Relaxed structures from a DFT study of a Si dangling bond (backed by three O) near the interface of SiO2 on Si(110)

They can include metastable forms and reference structures, such as a clean host or a free molecule. Learned potentials proposed many of the starting structures, and made any amorphous part.

A periodic cell (H5O73Si152, charge +1), relaxed in HSE06:
230
Lattice="10.8886 0 0 0 11.5491 0 -0.1241 0.8352 31.0585" pbc="T T T"
Si 1.488 0.319 0.641
Si 7.94 2.242 0.615
Si 1.52 4.109 0.569
Si 7.961 6.133 0.671
Si 1.53 7.921 0.741
Si 6.668 0.267 0.768
Si 2.893 2.212 0.786
Si 2.878 6.041 0.791
Si 2.768 9.911 0.768
Si 8.075 9.941 0.827
Si 6.673 4.188 0.881
Si 6.684 8.072 0.949
Si 9.508 2.233 2.437
Si 0.017 0.331 2.519
Si 0.032 4.14 2.455
Si 9.538 6.073 2.46
Si -0.007 8.002 2.541
Si 9.543 9.95 2.641
Si 5.4 0.274 2.735
Si 4.03 9.923 2.739
Si 4.067 2.207 2.791
Si 5.412 4.124 2.817
Si 4.099 6.039 2.771
Si 5.378 8.007 2.846
Si 1.301 0.307 4.526
Si 8.203 2.213 4.46
Si 1.297 4.141 4.488
Si 8.197 6.062 4.466
Si 1.306 7.994 4.525
Si 6.832 0.296 4.578
Si 2.653 2.223 4.625
Si 6.858 4.132 4.616
Si 2.648 6.064 4.588
Si 6.846 7.991 4.639
Si 2.646 9.928 4.602
Si 8.189 9.925 4.576
Si 9.511 2.21 6.428
Si 10.858 4.138 6.435
Si 9.511 6.066 6.431
Si -0.025 0.292 6.47
Si 5.43 0.294 6.477
Si 4.067 2.221 6.5
Si 5.439 4.141 6.495
Si 4.063 6.06 6.477
Si -0.024 7.988 6.469
Si 5.429 7.987 6.515
Si 4.063 9.916 6.488
Si 9.517 9.915 6.503
Si 1.353 0.286 8.386
Si 6.778 0.286 8.403
Si 2.706 2.214 8.41
Si 8.137 2.21 8.352
Si 1.343 4.136 8.36
Si 6.784 4.138 8.411
Si 2.707 6.059 8.394
Si 8.139 6.065 8.359
Si 1.351 7.984 8.387
Si 6.777 7.985 8.434
Si 2.711 9.91 8.415
Si 8.135 9.91 8.406
Si -0.021 0.28 10.302
Si 5.417 0.281 10.325
Si 4.06 2.208 10.329
Si 9.506 2.204 10.271
Si -0.028 4.135 10.277
Si 5.419 4.134 10.324
Si 4.062 6.059 10.314
Si 9.506 6.063 10.278
Si -0.016 7.983 10.311
Si 4.061 9.905 10.347
Si 9.511 9.904 10.312
Si 5.421 7.983 10.355
Si 2.678 2.201 12.229
Si 8.138 2.198 12.19
Si 1.33 4.135 12.203
Si 6.789 4.131 12.229
Si 2.693 6.058 12.219
Si 8.146 6.06 12.203
Si 8.156 9.902 12.234
Si 1.331 11.819 12.234
Si 6.787 11.815 12.235
Si 1.335 7.983 12.251
Si 6.788 7.989 12.274
Si 2.698 9.905 12.272
Si 4.067 2.179 14.118
Si 9.516 2.19 14.087
Si -0.033 4.121 14.119
Si 5.404 4.112 14.13
Si 4.081 6.071 14.114
Si 9.501 6.062 14.121
Si -0.026 7.981 14.182
Si 5.415 7.996 14.2
Si 4.036 9.905 14.223
Si 9.495 9.895 14.167
Si -0.027 11.816 14.158
Si 5.418 11.821 14.153
Si 1.454 4.096 15.944
Si 8.206 2.195 16.016
Si 6.783 4.09 16.023
Si 8.069 6.048 15.984
Si 2.696 6.064 15.991
Si 2.764 2.153 16.055
Si 1.291 7.968 16.146
Si 8.078 9.906 16.053
Si 1.313 11.843 16.101
Si 6.779 11.85 16.072
Si 6.707 7.99 16.175
Si 2.661 9.9 16.172
Si 0.176 4.179 17.85
Si 9.494 5.916 17.807
Si 9.633 2.318 17.913
Si 4.02 5.988 17.907
Si 4.116 2.175 17.994
Si 5.436 4.107 17.953
Si 10.666 7.946 17.994
Si 9.405 9.951 17.966
Si -0.055 11.809 18.041
Si 5.459 11.793 18.028
Si 5.26 7.945 18.111
Si 3.971 9.982 18.163
O 8.58 2.737 19.117
O 8.599 5.481 19.135
H 3.214 2.206 19.181
O 6.349 4.127 19.331
O 1.012 4.321 19.282
O 3.078 5.967 19.254
O 8.521 10.079 19.362
O 0.845 11.601 19.41
O 6.414 11.687 19.374
O 6.05 7.658 19.551
O 3.11 10.276 19.559
Si 7.923 4.11 19.67
Si 1.924 5.328 20.166
Si 0.281 7.887 20.27
Si 7.417 10.807 20.278
Si 1.738 10.639 20.357
O 1.051 6.543 20.774
O 1.032 9.243 20.751
H 9.847 7.888 20.924
Si 6.096 8.13 21.078
O 6.644 9.651 21.114
O 8.171 4.063 21.245
O 2.595 4.531 21.391
O 8.077 11.791 21.383
O 4.649 8.143 21.819
O 1.874 11.399 21.779
O 6.986 7.108 21.998
O 3.049 2.07 22.214
O 5.003 3.861 22.348
Si 3.393 3.633 22.431
Si 8.709 4.496 22.671
O 9.192 6.048 22.752
Si 7.753 0.741 22.88
Si 2.102 0.971 22.913
O 6.625 1.881 22.898
O 9.989 3.635 23.108
Si 8.13 7.191 23.139
O 8.492 8.774 23.244
Si 6.102 3.311 23.415
Si 4.514 8.289 23.419
O 0.758 1.655 23.522
O 9.099 1.216 23.609
O 7.406 4.259 23.631
O 3.373 9.338 23.802
O 7.164 11.077 23.755
Si 10.24 2.289 23.963
O 2.939 3.949 23.962
O 5.942 8.792 24.037
O 4.084 6.859 24.056
Si 7.367 9.558 24.14
H 0.578 9.767 24.241
O 2.831 11.83 24.191
O 7.838 6.85 24.746
O 5.324 3.2 24.84
Si 2.659 10.357 24.829
O 1.1 9.958 25.022
Si 3.841 3.684 25.284
O 10.079 2.713 25.535
Si 3.398 6.545 25.488
O 1.778 6.71 25.471
O 7.978 9.483 25.653
O 3.881 5.112 26.038
Si 8.757 6.607 26.034
O 10.181 7.339 26.082
O 3.163 2.587 26.235
O 8.997 5.055 26.28
O 3.354 10.231 26.298
O 3.909 7.614 26.553
Si 0.784 7.068 26.692
Si 9.428 3.543 26.753
O 5.726 9.31 26.886
Si 7.278 9.152 27.036
Si 4.145 9.087 27.11
O 7.816 7.445 27.335
O 8.09 2.886 27.392
O 1.301 1.334 27.63
O 1.283 8.331 27.566
Si 2.593 2.299 27.706
O 0.76 5.862 27.743
O 10.445 3.645 28.001
O 7.686 10.124 28.23
O 2.146 3.694 28.404
O 9.863 11.801 28.381
O 7.386 5.112 28.503
O 3.73 1.57 28.6
Si 0.771 4.517 28.613
O 9.968 9.197 28.588
Si 7.405 3.495 28.73
O 3.89 9.026 28.703
O 5.875 3.032 28.846
Si 7.292 6.654 28.829
Si 0.675 9.116 28.835
Si 0.534 12.063 28.782
O 5.799 7.203 28.918
Si 9.083 10.495 28.948
O 1.259 10.617 28.905
Si 4.791 2.156 29.667
Si 4.692 8.078 29.747
O 8.261 3.127 30.057
O 8.231 7.065 30.064
O 0.607 1.253 30.219
O 0.582 4.87 30.175
O 0.845 8.425 30.269
O 5.583 0.995 30.467
O 3.715 7.056 30.5
O 8.871 10.687 30.516
O 3.976 3.076 30.708
O 5.508 9.035 30.734
H 3.579 10.766 30.679
H 5.624 5.083 30.774

A periodic cell (H5O73Si152, net moment 1 μB), relaxed in HSE06:
230
Lattice="10.8886 0 0 0 11.5491 0 -0.1241 0.8352 31.0585" pbc="T T T"
Si 1.528 4.094 0.546
Si 1.512 0.314 0.641
Si 7.93 2.163 0.65
Si 2.87 6.048 0.691
Si 7.961 6.083 0.654
Si 1.443 7.9 0.693
Si 2.731 9.867 0.736
Si 2.912 2.201 0.789
Si 8.064 9.931 0.821
Si 6.627 0.217 0.854
Si 6.677 4.135 0.871
Si 6.688 8.035 0.873
Si 0.032 4.117 2.443
Si 0.015 0.298 2.509
Si 9.508 2.201 2.45
Si 9.522 6.04 2.461
Si -0.005 7.958 2.564
Si 9.545 9.909 2.629
Si 4.074 6.04 2.71
Si 3.999 9.884 2.717
Si 5.349 0.25 2.784
Si 4.06 2.209 2.806
Si 5.405 4.122 2.801
Si 5.385 7.993 2.79
Si 1.297 0.282 4.517
Si 8.189 2.196 4.461
Si 1.29 4.127 4.48
Si 8.193 6.042 4.465
Si 1.3 7.964 4.54
Si 6.824 0.27 4.589
Si 2.638 2.207 4.627
Si 6.842 4.121 4.611
Si 2.655 6.044 4.564
Si 6.834 7.969 4.608
Si 2.637 9.897 4.595
Si 8.185 9.899 4.563
Si 9.503 2.196 6.424
Si 10.852 4.126 6.428
Si 9.501 6.05 6.432
Si 5.427 0.276 6.484
Si 10.857 0.274 6.46
Si 4.061 2.203 6.497
Si 5.434 4.123 6.495
Si 4.061 6.043 6.462
Si 5.428 7.969 6.495
Si 10.857 7.968 6.476
Si 4.06 9.897 6.478
Si 9.51 9.896 6.494
Si 1.348 0.272 8.377
Si 6.777 0.273 8.404
Si 2.703 2.2 8.407
Si 8.137 2.198 8.353
Si 1.341 4.123 8.353
Si 6.78 4.123 8.412
Si 2.707 6.045 8.385
Si 8.134 6.051 8.358
Si 1.349 7.97 8.389
Si 6.773 7.972 8.422
Si 2.709 9.896 8.407
Si 8.133 9.896 8.4
Si 4.058 2.198 10.326
Si 9.507 2.195 10.27
Si -0.027 4.127 10.273
Si 5.418 4.123 10.327
Si 4.062 6.049 10.311
Si 9.505 6.053 10.273
Si -0.015 7.972 10.312
Si 5.421 7.974 10.349
Si 4.06 9.895 10.339
Si 9.511 9.893 10.307
Si -0.021 11.819 10.296
Si 5.417 11.821 10.323
Si 2.679 2.196 12.227
Si 8.143 2.194 12.19
Si 1.332 4.131 12.199
Si 6.79 4.125 12.233
Si 2.699 6.052 12.224
Si 8.148 6.054 12.197
Si 1.338 7.976 12.25
Si 8.16 9.894 12.23
Si 1.332 11.812 12.228
Si 6.792 11.809 12.228
Si 6.789 7.982 12.271
Si 2.7 9.898 12.265
Si 4.072 2.181 14.114
Si 9.524 2.19 14.087
Si -0.025 4.123 14.118
Si 5.411 4.112 14.14
Si 4.085 6.069 14.126
Si 9.503 6.06 14.112
Si 5.42 11.82 14.139
Si -0.018 7.974 14.183
Si 5.42 7.993 14.203
Si 4.04 9.901 14.214
Si 9.501 9.888 14.164
Si -0.022 11.813 14.154
Si 1.465 4.104 15.943
Si 8.212 2.198 16.014
Si 6.79 4.091 16.037
Si 2.717 6.065 16.02
Si 8.073 6.052 15.972
Si 8.078 9.903 16.044
Si 6.787 11.852 16.046
Si 2.775 2.162 16.053
Si 1.3 7.966 16.148
Si 1.328 11.846 16.09
Si 6.705 7.987 16.187
Si 2.669 9.896 16.162
Si 0.178 4.193 17.842
Si 9.502 5.935 17.79
Si 9.64 2.33 17.909
Si 9.417 9.966 17.947
Si 4.128 2.179 17.991
Si 5.464 4.104 17.989
Si 4.035 5.974 17.956
Si 10.673 7.962 17.992
Si -0.045 11.823 18.022
Si 5.46 11.792 17.988
Si 3.986 9.977 18.148
Si 5.277 7.936 18.153
O 8.603 2.759 19.119
O 8.591 5.507 19.103
H 3.226 2.191 19.179
O 0.998 4.337 19.279
O 3.107 5.913 19.308
O 8.541 10.104 19.342
O 6.424 11.694 19.319
O 6.379 4.121 19.367
O 0.86 11.617 19.38
O 3.127 10.301 19.53
O 6.072 7.669 19.589
Si 7.961 4.134 19.69
Si 1.904 5.323 20.197
Si 7.431 10.844 20.246
Si 0.285 7.922 20.274
Si 1.762 10.669 20.338
O 1.06 9.271 20.723
O 1.047 6.569 20.76
H 9.856 7.94 20.934
Si 6.107 8.181 21.116
O 6.669 9.694 21.088
O 8.294 4.125 21.245
O 8.074 11.885 21.299
O 2.483 4.509 21.453
O 1.933 11.461 21.724
O 4.63 8.225 21.792
O 6.977 7.202 22.088
O 4.933 3.957 22.347
O 3.063 2.098 22.356
Si 3.338 3.68 22.514
Si 8.717 4.592 22.709
Si 7.691 0.823 22.792
O 6.599 2.001 22.791
O 9.177 6.151 22.789
Si 2.059 0.974 22.932
O 9.946 3.708 23.238
Si 8.096 7.26 23.277
O 0.688 1.68 23.421
Si 6.069 3.405 23.372
Si 4.448 8.339 23.396
O 8.416 8.851 23.44
O 9.019 1.266 23.566
O 7.349 4.376 23.568
O 7.014 11.152 23.57
O 3.218 9.292 23.766
Si 10.194 2.284 23.967
O 2.929 4.045 24.046
O 4.103 6.872 24.003
O 5.828 8.909 24.038
Si 7.233 9.7 24.193
O 2.671 11.779 24.237
H 0.394 9.19 24.617
O 0.798 10.056 24.626
O 5.335 3.273 24.818
O 7.839 6.838 24.84
Si 2.393 10.27 24.756
Si 3.889 3.796 25.335
Si 3.6 6.698 25.535
O 10.111 2.534 25.573
O 1.998 6.955 25.648
O 7.618 9.906 25.75
O 10.289 7.146 25.938
O 9.064 4.877 26.138
O 3.996 5.23 26.084
Si 8.809 6.47 26.087
O 3.256 2.684 26.304
O 2.887 10.034 26.286
O 4.362 7.84 26.371
Si 0.808 7.031 26.735
Si 9.464 3.436 26.75
Si 6.798 10.89 26.772
O 5.335 10.264 26.966
Si 4.085 9.275 27.064
O 8.138 2.796 27.435
O 8.127 7.03 27.437
O 1.388 1.296 27.603
Si 2.659 2.277 27.735
O 0.891 5.759 27.695
O 1.017 8.301 27.696
O 10.489 3.587 27.996
O 7.5 10.867 28.232
O 9.885 12.019 28.38
O 2.185 3.624 28.501
O 9.701 9.422 28.53
O 3.759 1.493 28.627
Si 0.805 4.456 28.616
O 3.875 8.899 28.627
O 7.38 4.95 28.729
Si 7.46 3.355 28.797
Si 7.412 6.547 28.796
Si 0.561 12.111 28.776
O 5.939 2.842 28.886
O 5.904 7.132 28.878
Si 0.374 9.174 28.873
O 1.13 10.604 28.941
Si 8.945 10.803 28.903
Si 4.76 7.992 29.64
Si 4.809 2.059 29.713
O 8.307 2.922 30.12
O 8.285 6.98 30.104
O 0.693 1.315 30.204
O 0.572 4.851 30.167
O 0.496 8.504 30.333
O 3.754 7.005 30.439
O 8.835 10.884 30.506
O 5.523 0.896 30.575
O 4 3.03 30.721
O 5.517 8.984 30.66
H 3.549 10.702 30.653
H 5.59 5.028 30.802

A periodic cell (H5O73Si152, charge -1), relaxed in HSE06:
230
Lattice="10.8886 0 0 0 11.5491 0 -0.1241 0.8352 31.0585" pbc="T T T"
Si 1.525 4.088 0.543
Si 1.506 0.31 0.632
Si 7.927 2.158 0.648
Si 2.867 6.041 0.685
Si 7.955 6.089 0.652
Si 1.439 7.895 0.671
Si 2.726 9.863 0.72
Si 6.63 0.206 0.841
Si 2.91 2.194 0.787
Si 8.075 9.925 0.777
Si 6.678 4.133 0.867
Si 6.68 8.04 0.86
Si 9.504 2.196 2.449
Si 0.026 4.114 2.439
Si 0.01 0.291 2.504
Si 9.519 6.04 2.458
Si -0.006 7.958 2.552
Si 9.534 9.904 2.611
Si 4.074 6.041 2.706
Si 3.995 9.881 2.706
Si 5.353 0.244 2.775
Si 4.064 2.204 2.802
Si 5.405 4.121 2.797
Si 5.386 7.994 2.785
Si 1.294 0.279 4.51
Si 8.187 2.193 4.458
Si 1.289 4.125 4.473
Si 8.191 6.041 4.462
Si 1.298 7.963 4.53
Si 6.822 0.266 4.583
Si 2.637 2.204 4.62
Si 6.84 4.12 4.607
Si 2.655 6.043 4.559
Si 6.831 7.969 4.605
Si 2.636 9.895 4.587
Si 8.185 9.896 4.554
Si 9.502 2.194 6.42
Si 10.852 4.124 6.423
Si 9.5 6.049 6.427
Si 5.426 0.274 6.479
Si 10.857 0.273 6.455
Si 4.059 2.201 6.491
Si 5.433 4.122 6.491
Si 4.059 6.042 6.458
Si 5.427 7.968 6.492
Si 10.858 7.967 6.469
Si 4.058 9.896 6.471
Si 9.509 9.895 6.486
Si 8.137 2.198 8.349
Si 1.34 4.123 8.348
Si 1.347 0.271 8.373
Si 6.776 0.273 8.399
Si 2.704 2.2 8.403
Si 6.779 4.122 8.408
Si 2.708 6.045 8.381
Si 8.134 6.051 8.354
Si 1.349 7.969 8.383
Si 6.772 7.972 8.419
Si 2.71 9.895 8.402
Si 8.134 9.895 8.395
Si 4.058 2.198 10.322
Si 9.507 2.196 10.267
Si -0.026 4.127 10.269
Si 5.42 4.123 10.324
Si 4.062 6.049 10.308
Si 9.504 6.054 10.268
Si -0.013 7.972 10.307
Si 5.423 7.974 10.347
Si 4.06 9.896 10.336
Si 9.511 9.893 10.302
Si -0.02 11.819 10.293
Si 5.419 11.821 10.318
Si 2.679 2.197 12.223
Si 8.145 2.194 12.189
Si 1.332 4.133 12.196
Si 6.792 4.126 12.23
Si 2.7 6.054 12.22
Si 8.15 6.055 12.194
Si 1.338 7.977 12.246
Si 8.162 9.895 12.227
Si 1.332 11.813 12.226
Si 6.792 11.81 12.223
Si 6.789 7.983 12.271
Si 2.702 9.898 12.263
Si 4.073 2.183 14.11
Si 9.525 2.191 14.087
Si -0.024 4.125 14.116
Si 5.413 4.114 14.138
Si 4.086 6.071 14.122
Si 9.505 6.062 14.108
Si 5.421 11.821 14.132
Si -0.015 7.977 14.181
Si 5.423 7.995 14.206
Si 4.04 9.902 14.214
Si 9.502 9.89 14.162
Si -0.019 11.814 14.154
Si 1.466 4.107 15.94
Si 2.778 2.165 16.049
Si 8.213 2.199 16.015
Si 6.791 4.094 16.035
Si 2.719 6.069 16.016
Si 8.073 6.055 15.967
Si 8.08 9.906 16.043
Si 6.785 11.854 16.038
Si 1.302 7.969 16.148
Si 1.332 11.85 16.089
Si 6.705 7.989 16.193
Si 2.675 9.898 16.167
Si 0.179 4.195 17.84
Si 9.503 5.938 17.782
Si 9.64 2.334 17.913
Si 9.422 9.972 17.945
Si 4.131 2.18 17.988
Si 5.466 4.107 17.989
Si 4.036 5.979 17.952
Si 10.674 7.963 17.99
Si -0.04 11.827 18.022
Si 5.465 11.794 17.985
Si 5.282 7.935 18.17
Si 3.992 9.977 18.158
O 8.607 2.772 19.119
O 8.587 5.514 19.088
H 3.225 2.193 19.172
O 1 4.336 19.273
O 3.097 5.917 19.293
O 8.555 10.119 19.336
O 6.449 11.714 19.293
O 6.382 4.125 19.362
O 0.868 11.618 19.375
O 3.128 10.305 19.53
O 6.064 7.652 19.6
Si 7.963 4.146 19.698
Si 1.907 5.32 20.197
Si 7.441 10.861 20.244
Si 0.28 7.918 20.278
Si 1.762 10.67 20.345
O 1.056 9.268 20.706
O 1.044 6.564 20.752
H 9.849 7.932 20.93
O 6.657 9.703 21.039
Si 6.116 8.186 21.13
O 8.3 4.154 21.244
O 8.081 11.907 21.284
O 2.498 4.507 21.439
O 1.923 11.455 21.728
O 4.646 8.222 21.809
O 7.013 7.216 22.076
O 3.045 2.091 22.328
O 4.935 3.931 22.338
Si 3.341 3.666 22.509
Si 8.712 4.597 22.726
Si 7.685 0.794 22.803
O 6.604 1.988 22.792
O 9.176 6.151 22.814
Si 2.057 0.969 22.942
O 9.933 3.688 23.231
Si 8.1 7.277 23.303
O 0.684 1.674 23.422
Si 6.067 3.383 23.38
Si 4.476 8.34 23.425
O 8.432 8.852 23.488
O 7 11.09 23.489
O 9.021 1.239 23.564
O 7.34 4.366 23.565
O 3.251 9.311 23.77
Si 10.183 2.265 23.971
O 2.919 4.029 24.033
O 4.089 6.869 24.005
O 5.865 8.866 24.053
O 2.692 11.788 24.234
Si 7.25 9.714 24.28
O 0.833 10.088 24.621
O 5.32 3.276 24.815
H 0.377 9.26 24.765
Si 2.43 10.278 24.777
O 7.825 6.815 24.851
Si 3.874 3.787 25.331
Si 3.587 6.696 25.54
O 10.112 2.531 25.572
O 1.981 6.946 25.64
O 7.613 9.986 25.792
O 10.283 7.153 25.941
O 9.081 4.878 26.131
O 3.969 5.219 26.08
Si 8.806 6.471 26.091
O 3.228 2.679 26.294
O 2.917 10.028 26.297
O 4.347 7.816 26.387
Si 9.467 3.436 26.748
Si 0.803 7.041 26.736
Si 6.725 11.198 26.716
O 5.404 10.186 27.031
Si 4.141 9.278 27.076
O 8.145 2.824 27.448
O 8.134 7.014 27.449
O 1.381 1.296 27.615
Si 2.653 2.275 27.732
O 0.89 5.778 27.714
O 1.009 8.317 27.686
O 10.504 3.589 27.987
O 7.457 10.893 28.251
O 9.877 12.02 28.378
O 2.191 3.63 28.501
O 9.694 9.429 28.517
O 3.753 1.502 28.63
Si 0.812 4.46 28.61
O 3.835 8.858 28.632
Si 7.467 3.359 28.806
O 7.393 4.956 28.779
Si 7.418 6.553 28.806
Si 0.541 12.109 28.777
O 5.943 2.868 28.923
O 5.908 7.121 28.907
Si 0.357 9.187 28.862
Si 8.893 10.805 28.86
O 1.125 10.609 28.966
Si 4.745 7.984 29.633
Si 4.808 2.059 29.707
O 8.319 2.918 30.131
O 8.295 6.993 30.115
O 0.684 1.324 30.207
O 0.573 4.842 30.169
O 0.491 8.495 30.322
O 3.759 6.976 30.449
O 8.873 10.869 30.496
O 5.503 0.896 30.587
H 3.551 10.704 30.646
O 3.996 3.027 30.727
O 5.478 8.972 30.682
H 5.576 5.023 30.813
